Relaxed crystal structures

Ag2AlBS4 (I-4), relaxed in B3LYP:
{"group": "I-4", "cell": {"a": 5.681, "c": 9.693}, "sites": [["Ag", "2a", 0, 0, 0], ["Ag", "2c", 0, 0.5, 0.25], ["Al", "2b", 0, 0, 0.5], ["B", "2d", 0, 0.5, 0.75], ["S", "8g", 0.177, 0.2783, 0.6352]]}

Ag16Al8B8TeS31 (P1), relaxed in B3LYP:
{"group": "P1", "cell": {"a": 11.379, "b": 11.451, "c": 12.676, "alpha": 117.24, "beta": 116.67, "gamma": 89.93}, "sites": [["Ag", "1a", 0, 0, 0], ["Ag", "1a", 0.1499, 0.4148, 0.281], ["Ag", "1a", 0.0304, 0.0221, 0.5203], ["Ag", "1a", 0.156, 0.3976, 0.7637], ["Ag", "1a", 0.0295, 0.5233, 0.0204], ["Ag", "1a", 0.1567, 0.8968, 0.2735], ["Ag", "1a", 0.0311, 0.5227, 0.5177], ["Ag", "1a", 0.1569, 0.8992, 0.7739], ["Ag", "1a", 0.5273, 0.0247, 0.0223], ["Ag", "1a", 0.6517, 0.3923, 0.2692], ["Ag", "1a", 0.5354, 0.0173, 0.5266], ["Ag", "1a", 0.655, 0.3954, 0.7704], ["Ag", "1a", 0.5307, 0.5235, 0.019], ["Ag", "1a", 0.6576, 0.8928, 0.2706], ["Ag", "1a", 0.5297, 0.5198, 0.5185], ["Ag", "1a", 0.6578, 0.8929, 0.7722], ["Al", "1a", 0.2772, 0.2799, 0.0077], ["Al", "1a", 0.2822, 0.2707, 0.5224], ["Al", "1a", 0.2811, 0.77, 0.0215], ["Al", "1a", 0.282, 0.7733, 0.5225], ["Al", "1a", 0.7807, 0.2718, 0.0211], ["Al", "1a", 0.7832, 0.2702, 0.5217], ["Al", "1a", 0.7798, 0.7695, 0.0199], ["Al", "1a", 0.7822, 0.7714, 0.5214], ["B", "1a", 0.4157, 0.14, 0.2828], ["B", "1a", 0.4079, 0.1466, 0.7705], ["B", "1a", 0.4078, 0.6491, 0.2718], ["B", "1a", 0.406, 0.6469, 0.7703], ["B", "1a", 0.9062, 0.1453, 0.2722], ["B", "1a", 0.9042, 0.1477, 0.7672], ["B", "1a", 0.9056, 0.6471, 0.2711], ["B", "1a", 0.9058, 0.6429, 0.7681], ["Te", "1a", 0.2403, 0.1977, 0.1512], ["S", "1a", 0.0744, 0.2902, 0.3896], ["S", "1a", 0.4398, 0.4822, 0.156], ["S", "1a", 0.3593, 0.1121, 0.3949], ["S", "1a", 0.2617, 0.1985, 0.6554], ["S", "1a", 0.069, 0.2965, 0.876], ["S", "1a", 0.4367, 0.4783, 0.6552], ["S", "1a", 0.3529, 0.1185, 0.8837], ["S", "1a", 0.2608, 0.7005, 0.1571], ["S", "1a", 0.0747, 0.7923, 0.3869], ["S", "1a", 0.4415, 0.9744, 0.16], ["S", "1a", 0.3573, 0.6212, 0.3895], ["S", "1a", 0.261, 0.7013, 0.6568], ["S", "1a", 0.0738, 0.7876, 0.8829], ["S", "1a", 0.4396, 0.978, 0.6592], ["S", "1a", 0.352, 0.6154, 0.8841], ["S", "1a", 0.7615, 0.1992, 0.1562], ["S", "1a", 0.5768, 0.2891, 0.3895], ["S", "1a", 0.9353, 0.4796, 0.1549], ["S", "1a", 0.851, 0.113, 0.3842], ["S", "1a", 0.7586, 0.1986, 0.6533], ["S", "1a", 0.5753, 0.2935, 0.8862], ["S", "1a", 0.9361, 0.4765, 0.652], ["S", "1a", 0.8478, 0.1177, 0.8804], ["S", "1a", 0.7608, 0.6995, 0.1558], ["S", "1a", 0.5769, 0.7929, 0.3865], ["S", "1a", 0.9365, 0.9753, 0.1582], ["S", "1a", 0.851, 0.6145, 0.3837], ["S", "1a", 0.7608, 0.6979, 0.6544], ["S", "1a", 0.5741, 0.7931, 0.8873], ["S", "1a", 0.9377, 0.9787, 0.6561], ["S", "1a", 0.8507, 0.6137, 0.8827]]}

TlAg16Al8B7S32 (I-4), relaxed in B3LYP:
{"group": "I-4", "cell": {"a": 11.446, "c": 19.679}, "sites": [["Tl", "2a", 0, 0, 0], ["Ag", "2c", 0, 0.5, 0.25], ["Ag", "2d", 0, 0.5, 0.75], ["Ag", "4e", 0, 0, 0.2463], ["Ag", "8g", 0.0029, 0.2641, 0.1332], ["Ag", "8g", 0.0041, 0.2486, 0.6224], ["Ag", "8g", 0.2387, 0.7578, 0.4984], ["Al", "8g", 0.0013, 0.7525, 0.3734], ["Al", "8g", 0.0077, 0.2633, 0.8703], ["B", "2b", 0, 0, 0.5], ["B", "4f", 0, 0.5, 0.0007], ["B", "8g", 0.2438, 0.7514, 0.7525], ["S", "8g", 0.086, 0.1095, 0.4419], ["S", "8g", 0.086, 0.611, 0.9436], ["S", "8g", 0.0861, 0.6118, 0.4409], ["S", "8g", 0.118, 0.1366, 0.9278], ["S", "8g", 0.1351, 0.3308, 0.3033], ["S", "8g", 0.1346, 0.8363, 0.8109], ["S", "8g", 0.1418, 0.8386, 0.3065], ["S", "8g", 0.1444, 0.3495, 0.8031]]}

Ag16Al9B7S32 (I-4), no spin, relaxed in B3LYP:
{"group": "I-4", "cell": {"a": 11.405, "c": 19.566}, "sites": [["Al", "2a", 0, 0, 0], ["Ag", "2c", 0, 0.5, 0.25], ["Ag", "2d", 0, 0.5, 0.75], ["Ag", "4e", 0, 0, 0.2482], ["Ag", "8g", 0.0011, 0.2561, 0.1288], ["Ag", "8g", 0.0019, 0.2487, 0.6237], ["Ag", "8g", 0.244, 0.7554, 0.4991], ["Al", "8g", 0.0009, 0.7508, 0.3742], ["Al", "8g", 0.0042, 0.2583, 0.8719], ["B", "2b", 0, 0, 0.5], ["B", "4f", 0, 0.5, 0.0002], ["B", "8g", 0.2468, 0.751, 0.7513], ["S", "8g", 0.0868, 0.1103, 0.4422], ["S", "8g", 0.0875, 0.6104, 0.9429], ["S", "8g", 0.0875, 0.6111, 0.4418], ["S", "8g", 0.1021, 0.1262, 0.9352], ["S", "8g", 0.1373, 0.3347, 0.3055], ["S", "8g", 0.1369, 0.8373, 0.8092], ["S", "8g", 0.1403, 0.8383, 0.3068], ["S", "8g", 0.1421, 0.3449, 0.8047]]}

Ag16Al7SiB8NS31 (P1), no spin, relaxed in B3LYP:
{"group": "P1", "cell": {"a": 11.373, "b": 11.274, "c": 12.521, "alpha": 117.27, "beta": 116.92, "gamma": 90.02}, "sites": [["Ag", "1a", 0, 0, 0], ["Ag", "1a", 0.1197, 0.3701, 0.2525], ["Ag", "1a", -0.0014, -0.0028, 0.4977], ["Ag", "1a", 0.1246, 0.3753, 0.75], ["Ag", "1a", -0.007, 0.5, -0.0045], ["Ag", "1a", 0.1269, 0.8635, 0.2466], ["Ag", "1a", 0.0006, 0.4999, 0.4993], ["Ag", "1a", 0.1304, 0.8779, 0.756], ["Ag", "1a", 0.4994, 0.0017, 0.0009], ["Ag", "1a", 0.5954, 0.3837, 0.2332], ["Ag", "1a", 0.4961, -0.0214, 0.4878], ["Ag", "1a", 0.6231, 0.3647, 0.7464], ["Ag", "1a", 0.4857, 0.4895, 0.023], ["Ag", "1a", 0.6196, 0.8643, 0.2468], ["Ag", "1a", 0.4986, 0.4992, 0.5001], ["Ag", "1a", 0.6202, 0.8674, 0.7441], ["Si", "1a", 0.2643, 0.2786, 0.0194], ["Al", "1a", 0.2502, 0.2458, 0.4974], ["Al", "1a", 0.247, 0.7426, -0.0032], ["Al", "1a", 0.2475, 0.7415, 0.4958], ["Al", "1a", 0.7481, 0.2446, -0.0024], ["Al", "1a", 0.7494, 0.2445, 0.4959], ["Al", "1a", 0.7478, 0.7441, -0.0021], ["Al", "1a", 0.747, 0.7414, 0.4927], ["B", "1a", 0.378, 0.1239, 0.2462], ["B", "1a", 0.3745, 0.1305, 0.7536], ["B", "1a", 0.3611, 0.5762, 0.2164], ["B", "1a", 0.3766, 0.6218, 0.7521], ["B", "1a", 0.8734, 0.1188, 0.2465], ["B", "1a", 0.8776, 0.1173, 0.749], ["B", "1a", 0.8711, 0.617, 0.2438], ["B", "1a", 0.874, 0.6214, 0.7476], ["N", "1a", 0.367, 0.4406, 0.124], ["S", "1a", 0.0428, 0.2666, 0.365], ["S", "1a", 0.2314, 0.1811, 0.1274], ["S", "1a", 0.3217, 0.0905, 0.3591], ["S", "1a", 0.2278, 0.1773, 0.6344], ["S", "1a", 0.0522, 0.2715, 0.872], ["S", "1a", 0.4073, 0.4532, 0.635], ["S", "1a", 0.3215, 0.1118, 0.8795], ["S", "1a", 0.227, 0.6646, 0.1264], ["S", "1a", 0.0405, 0.7653, 0.3633], ["S", "1a", 0.4045, 0.9522, 0.1309], ["S", "1a", 0.3143, 0.5797, 0.3576], ["S", "1a", 0.2302, 0.6782, 0.6392], ["S", "1a", 0.0429, 0.7685, 0.8648], ["S", "1a", 0.4027, 0.9556, 0.6382], ["S", "1a", 0.3272, 0.5901, 0.8692], ["S", "1a", 0.7294, 0.1767, 0.1354], ["S", "1a", 0.5448, 0.2702, 0.3598], ["S", "1a", 0.9051, 0.4502, 0.1296], ["S", "1a", 0.8183, 0.0854, 0.3594], ["S", "1a", 0.7311, 0.1709, 0.6325], ["S", "1a", 0.5429, 0.2753, 0.8696], ["S", "1a", 0.9066, 0.4522, 0.6327], ["S", "1a", 0.8204, 0.0878, 0.8614], ["S", "1a", 0.7231, 0.6665, 0.1274], ["S", "1a", 0.5368, 0.7436, 0.3481], ["S", "1a", 0.9075, 0.9506, 0.1334], ["S", "1a", 0.816, 0.5808, 0.3558], ["S", "1a", 0.7291, 0.6741, 0.6319], ["S", "1a", 0.5435, 0.77, 0.8657], ["S", "1a", 0.909, 0.9499, 0.6337], ["S", "1a", 0.8158, 0.5875, 0.8579]]}

Ag16BeAl8B7S31F (P1), no spin, relaxed in B3LYP:
{"group": "P1", "cell": {"a": 11.442, "b": 11.345, "c": 12.541, "alpha": 116.21, "beta": 117.24, "gamma": 90.15}, "sites": [["Ag", "1a", 0, 0, 0], ["Ag", "1a", 0.1429, 0.4313, 0.2933], ["Ag", "1a", 0.0286, 0.0219, 0.5176], ["Ag", "1a", 0.158, 0.3947, 0.7751], ["Ag", "1a", 0.0343, 0.5237, 0.0197], ["Ag", "1a", 0.1647, 0.9007, 0.2723], ["Ag", "1a", 0.029, 0.5232, 0.5205], ["Ag", "1a", 0.158, 0.899, 0.7684], ["Ag", "1a", 0.5353, 0.0151, 0.0111], ["Ag", "1a", 0.6713, 0.4073, 0.2783], ["Ag", "1a", 0.5216, 0.0342, 0.5065], ["Ag", "1a", 0.6552, 0.4002, 0.7629], ["Ag", "1a", 0.53, 0.5196, 0.0191], ["Ag", "1a", 0.652, 0.9033, 0.2672], ["Ag", "1a", 0.5355, 0.5242, 0.5229], ["Ag", "1a", 0.6519, 0.9021, 0.7638], ["Al", "1a", 0.2883, 0.2712, 0.023], ["Al", "1a", 0.2767, 0.2708, 0.5145], ["Al", "1a", 0.286, 0.7702, 0.0153], ["Al", "1a", 0.2791, 0.7752, 0.5171], ["Al", "1a", 0.7764, 0.2751, 0.0166], ["Al", "1a", 0.785, 0.2826, 0.5213], ["Al", "1a", 0.778, 0.7729, 0.0174], ["Al", "1a", 0.7791, 0.7768, 0.5193], ["Be", "1a", 0.4053, 0.1548, 0.2512], ["B", "1a", 0.4026, 0.1485, 0.7655], ["B", "1a", 0.4042, 0.6473, 0.2679], ["B", "1a", 0.404, 0.6443, 0.7646], ["B", "1a", 0.9018, 0.1499, 0.2672], ["B", "1a", 0.9071, 0.1495, 0.7702], ["B", "1a", 0.9014, 0.6532, 0.2676], ["B", "1a", 0.9092, 0.6527, 0.7724], ["F", "1a", 0.304, 0.2066, 0.1351], ["S", "1a", 0.0703, 0.2954, 0.3801], ["S", "1a", 0.438, 0.4791, 0.1582], ["S", "1a", 0.3348, 0.1231, 0.3695], ["S", "1a", 0.2557, 0.2023, 0.6529], ["S", "1a", 0.0793, 0.2929, 0.8937], ["S", "1a", 0.4323, 0.4774, 0.649], ["S", "1a", 0.3541, 0.1162, 0.8839], ["S", "1a", 0.2606, 0.7003, 0.1515], ["S", "1a", 0.0718, 0.796, 0.3799], ["S", "1a", 0.4351, 0.9703, 0.1386], ["S", "1a", 0.3503, 0.6154, 0.3838], ["S", "1a", 0.2581, 0.7014, 0.6514], ["S", "1a", 0.0778, 0.7983, 0.8868], ["S", "1a", 0.4336, 0.982, 0.6485], ["S", "1a", 0.3508, 0.611, 0.8783], ["S", "1a", 0.7563, 0.2016, 0.1504], ["S", "1a", 0.5873, 0.3084, 0.3875], ["S", "1a", 0.9265, 0.4846, 0.148], ["S", "1a", 0.8532, 0.1227, 0.3865], ["S", "1a", 0.7628, 0.2053, 0.6548], ["S", "1a", 0.5705, 0.2939, 0.8783], ["S", "1a", 0.9456, 0.4865, 0.6641], ["S", "1a", 0.8537, 0.1216, 0.887], ["S", "1a", 0.7541, 0.7058, 0.1545], ["S", "1a", 0.5706, 0.7963, 0.3857], ["S", "1a", 0.9335, 0.9801, 0.1581], ["S", "1a", 0.8548, 0.6246, 0.3877], ["S", "1a", 0.7626, 0.7058, 0.657], ["S", "1a", 0.5725, 0.7881, 0.8746], ["S", "1a", 0.9367, 0.9824, 0.6561], ["S", "1a", 0.855, 0.6206, 0.8871]]}

LuAg16Al8B7S32 (I-4), relaxed in B3LYP:
{"group": "I-4", "cell": {"a": 11.443, "c": 19.72}, "sites": [["Ag", "2a", 0, 0, 0], ["Ag", "2b", 0, 0, 0.5], ["Ag", "4f", 0, 0.5, 0.0035], ["Ag", "8g", 0.0007, 0.2406, 0.1192], ["Ag", "8g", 0.0031, 0.2527, 0.6274], ["Ag", "8g", 0.2391, 0.7402, 0.7529], ["Lu", "2c", 0, 0.5, 0.25], ["Al", "8g", 0.0014, 0.7486, 0.8766], ["Al", "8g", 0.0086, 0.2344, 0.3808], ["B", "2d", 0, 0.5, 0.75], ["B", "4e", 0, 0, 0.2497], ["B", "8g", 0.2439, 0.7478, 0.4973], ["S", "8g", 0.0855, 0.3899, 0.808], ["S", "8g", 0.0863, 0.89, 0.3071], ["S", "8g", 0.0866, 0.889, 0.8091], ["S", "8g", 0.1154, 0.3594, 0.3208], ["S", "8g", 0.1344, 0.6635, 0.4389], ["S", "8g", 0.1355, 0.1683, 0.9465], ["S", "8g", 0.1416, 0.6621, 0.9434], ["S", "8g", 0.1452, 0.1494, 0.448]]}

Ag16Al8B8OS31 (P1), relaxed in B3LYP:
{"group": "P1", "cell": {"a": 11.426, "b": 11.316, "c": 12.463, "alpha": 116.2, "beta": 117.21, "gamma": 90.3}, "sites": [["Ag", "1a", 0, 0, 0], ["Ag", "1a", 0.1233, 0.4132, 0.2729], ["Ag", "1a", 0.0119, 0.0096, 0.5075], ["Ag", "1a", 0.1387, 0.3814, 0.7648], ["Ag", "1a", 0.0166, 0.5054, 0.0032], ["Ag", "1a", 0.143, 0.8887, 0.2553], ["Ag", "1a", 0.01, 0.5097, 0.5085], ["Ag", "1a", 0.1381, 0.8878, 0.754], ["Ag", "1a", 0.5141, 0.0036, -0.0017], ["Ag", "1a", 0.6434, 0.3944, 0.2608], ["Ag", "1a", 0.501, 0.0211, 0.4919], ["Ag", "1a", 0.6373, 0.3887, 0.7536], ["Ag", "1a", 0.5086, 0.5058, 0.0063], ["Ag", "1a", 0.6348, 0.8929, 0.2589], ["Ag", "1a", 0.5147, 0.5083, 0.5067], ["Ag", "1a", 0.632, 0.89, 0.7511], ["Al", "1a", 0.271, 0.2493, 0.025], ["Al", "1a", 0.2589, 0.2593, 0.4986], ["Al", "1a", 0.2645, 0.762, 0.0043], ["Al", "1a", 0.2589, 0.7621, 0.5034], ["Al", "1a", 0.757, 0.2616, 0.0043], ["Al", "1a", 0.7614, 0.265, 0.5066], ["Al", "1a", 0.7587, 0.7611, 0.0051], ["Al", "1a", 0.7587, 0.7623, 0.5056], ["B", "1a", 0.3758, 0.1448, 0.2261], ["B", "1a", 0.3831, 0.1358, 0.7531], ["B", "1a", 0.3841, 0.633, 0.2545], ["B", "1a", 0.3845, 0.6337, 0.753], ["B", "1a", 0.8828, 0.1374, 0.2546], ["B", "1a", 0.889, 0.1359, 0.7604], ["B", "1a", 0.8814, 0.6397, 0.2543], ["B", "1a", 0.8876, 0.6391, 0.759], ["O", "1a", 0.2887, 0.1854, 0.1361], ["S", "1a", 0.0516, 0.2831, 0.3663], ["S", "1a", 0.4134, 0.4637, 0.1422], ["S", "1a", 0.3196, 0.1118, 0.3501], ["S", "1a", 0.2376, 0.19, 0.638], ["S", "1a", 0.0632, 0.2751, 0.8838], ["S", "1a", 0.4147, 0.4662, 0.6381], ["S", "1a", 0.3341, 0.1033, 0.8716], ["S", "1a", 0.2404, 0.6885, 0.1389], ["S", "1a", 0.0519, 0.783, 0.3662], ["S", "1a", 0.4168, 0.9678, 0.1343], ["S", "1a", 0.3301, 0.6019, 0.3706], ["S", "1a", 0.2382, 0.6885, 0.6385], ["S", "1a", 0.0569, 0.7858, 0.8722], ["S", "1a", 0.4135, 0.9693, 0.6341], ["S", "1a", 0.332, 0.6029, 0.8692], ["S", "1a", 0.7367, 0.1902, 0.14], ["S", "1a", 0.5579, 0.2861, 0.367], ["S", "1a", 0.9062, 0.4714, 0.1336], ["S", "1a", 0.835, 0.1096, 0.3751], ["S", "1a", 0.7431, 0.192, 0.6443], ["S", "1a", 0.5513, 0.2811, 0.8664], ["S", "1a", 0.9214, 0.4709, 0.6485], ["S", "1a", 0.8346, 0.1063, 0.8762], ["S", "1a", 0.7336, 0.6931, 0.1418], ["S", "1a", 0.5506, 0.7825, 0.3722], ["S", "1a", 0.9143, 0.9686, 0.1442], ["S", "1a", 0.8348, 0.6098, 0.3745], ["S", "1a", 0.7405, 0.691, 0.6431], ["S", "1a", 0.5532, 0.7778, 0.8635], ["S", "1a", 0.9156, 0.9681, 0.6424], ["S", "1a", 0.8367, 0.6082, 0.8763]]}

Ag16GaAl8B7S32 (I-4), relaxed in B3LYP:
{"group": "I-4", "cell": {"a": 11.411, "c": 19.576}, "sites": [["Ag", "2a", 0, 0, 0], ["Ag", "2b", 0, 0, 0.5], ["Ag", "4f", 0, 0.5, 0.002], ["Ag", "8g", 0.002, 0.2422, 0.1204], ["Ag", "8g", 0.0022, 0.2511, 0.6264], ["Ag", "8g", 0.2433, 0.7446, 0.7508], ["Ga", "2c", 0, 0.5, 0.25], ["Al", "8g", 0.0008, 0.7488, 0.8759], ["Al", "8g", 0.0044, 0.2414, 0.3782], ["B", "2d", 0, 0.5, 0.75], ["B", "4e", 0, 0, 0.2497], ["B", "8g", 0.2465, 0.7491, 0.4986], ["S", "8g", 0.0868, 0.3899, 0.8078], ["S", "8g", 0.0873, 0.8894, 0.3069], ["S", "8g", 0.0872, 0.8887, 0.8083], ["S", "8g", 0.1048, 0.3731, 0.316], ["S", "8g", 0.1371, 0.1658, 0.9448], ["S", "8g", 0.1366, 0.6629, 0.4407], ["S", "8g", 0.1405, 0.6615, 0.9432], ["S", "8g", 0.1422, 0.1549, 0.4453]]}

Ag16Al8B8SeS31 (P1), relaxed in B3LYP:
{"group": "P1", "cell": {"a": 11.367, "b": 11.398, "c": 12.623, "alpha": 116.98, "beta": 116.75, "gamma": 89.99}, "sites": [["Ag", "1a", 0, 0, 0], ["Ag", "1a", 0.1351, 0.3928, 0.2633], ["Ag", "1a", 0.0127, 0.0101, 0.5088], ["Ag", "1a", 0.1381, 0.3854, 0.7562], ["Ag", "1a", 0.0122, 0.5107, 0.0087], ["Ag", "1a", 0.1383, 0.8848, 0.2601], ["Ag", "1a", 0.013, 0.5103, 0.5077], ["Ag", "1a", 0.1384, 0.8861, 0.7601], ["Ag", "1a", 0.5114, 0.0113, 0.0095], ["Ag", "1a", 0.6364, 0.3832, 0.2584], ["Ag", "1a", 0.5147, 0.0081, 0.5115], ["Ag", "1a", 0.6377, 0.3847, 0.759], ["Ag", "1a", 0.5127, 0.5106, 0.0083], ["Ag", "1a", 0.6389, 0.8835, 0.259], ["Ag", "1a", 0.5124, 0.5091, 0.508], ["Ag", "1a", 0.6391, 0.8838, 0.7596], ["Al", "1a", 0.2612, 0.2633, 0.0039], ["Al", "1a", 0.2636, 0.2598, 0.5096], ["Al", "1a", 0.2631, 0.7593, 0.0094], ["Al", "1a", 0.2634, 0.7606, 0.5097], ["Al", "1a", 0.7628, 0.2601, 0.0091], ["Al", "1a", 0.764, 0.2594, 0.5095], ["Al", "1a", 0.7625, 0.7592, 0.0087], ["Al", "1a", 0.7635, 0.7599, 0.5093], ["B", "1a", 0.3926, 0.1319, 0.2645], ["B", "1a", 0.3887, 0.1351, 0.7589], ["B", "1a", 0.3887, 0.636, 0.2595], ["B", "1a", 0.3881, 0.6352, 0.7588], ["B", "1a", 0.8882, 0.1346, 0.2596], ["B", "1a", 0.8873, 0.1355, 0.7577], ["B", "1a", 0.8878, 0.6352, 0.2592], ["B", "1a", 0.888, 0.6336, 0.7579], ["Se", "1a", 0.2338, 0.1878, 0.1423], ["S", "1a", 0.0565, 0.2799, 0.3751], ["S", "1a", 0.4202, 0.4683, 0.1444], ["S", "1a", 0.3371, 0.1023, 0.3774], ["S", "1a", 0.2427, 0.1878, 0.6438], ["S", "1a", 0.0541, 0.2826, 0.8699], ["S", "1a", 0.4191, 0.4668, 0.644], ["S", "1a", 0.3346, 0.1052, 0.8731], ["S", "1a", 0.2424, 0.6886, 0.1446], ["S", "1a", 0.0565, 0.7807, 0.3744], ["S", "1a", 0.4209, 0.9651, 0.1459], ["S", "1a", 0.3364, 0.6062, 0.3754], ["S", "1a", 0.2425, 0.6889, 0.6445], ["S", "1a", 0.0563, 0.7788, 0.8724], ["S", "1a", 0.4201, 0.9666, 0.6457], ["S", "1a", 0.3344, 0.604, 0.8733], ["S", "1a", 0.7427, 0.1881, 0.1443], ["S", "1a", 0.5573, 0.2794, 0.3754], ["S", "1a", 0.9183, 0.4672, 0.1437], ["S", "1a", 0.8341, 0.1031, 0.3734], ["S", "1a", 0.7414, 0.1879, 0.6432], ["S", "1a", 0.5567, 0.2813, 0.874], ["S", "1a", 0.9187, 0.466, 0.6426], ["S", "1a", 0.833, 0.105, 0.8721], ["S", "1a", 0.7423, 0.6882, 0.1441], ["S", "1a", 0.5573, 0.781, 0.3741], ["S", "1a", 0.919, 0.9655, 0.1454], ["S", "1a", 0.8338, 0.6034, 0.373], ["S", "1a", 0.7424, 0.6876, 0.6435], ["S", "1a", 0.5563, 0.7813, 0.8745], ["S", "1a", 0.9193, 0.9669, 0.6443], ["S", "1a", 0.8338, 0.6034, 0.8727]]}

Ag16InAl8B7S32 (I-4), relaxed in B3LYP:
{"group": "I-4", "cell": {"a": 11.436, "c": 19.66}, "sites": [["Ag", "2a", 0, 0, 0], ["Ag", "2b", 0, 0, 0.5], ["Ag", "4f", 0, 0.5, 0.0032], ["Ag", "8g", 0.0025, 0.2378, 0.1179], ["Ag", "8g", 0.0035, 0.2515, 0.6273], ["Ag", "8g", 0.2399, 0.7424, 0.7516], ["In", "2c", 0, 0.5, 0.25], ["Al", "8g", 0.0012, 0.748, 0.8764], ["Al", "8g", 0.007, 0.2377, 0.3795], ["B", "2d", 0, 0.5, 0.75], ["B", "4e", 0, 0, 0.2495], ["B", "8g", 0.2444, 0.7486, 0.4978], ["S", "8g", 0.0861, 0.3903, 0.808], ["S", "8g", 0.0864, 0.8884, 0.8089], ["S", "8g", 0.0864, 0.8892, 0.3066], ["S", "8g", 0.114, 0.3657, 0.3203], ["S", "8g", 0.1351, 0.6635, 0.4395], ["S", "8g", 0.1357, 0.1683, 0.9462], ["S", "8g", 0.1415, 0.6615, 0.9434], ["S", "8g", 0.1439, 0.1515, 0.4466]]}
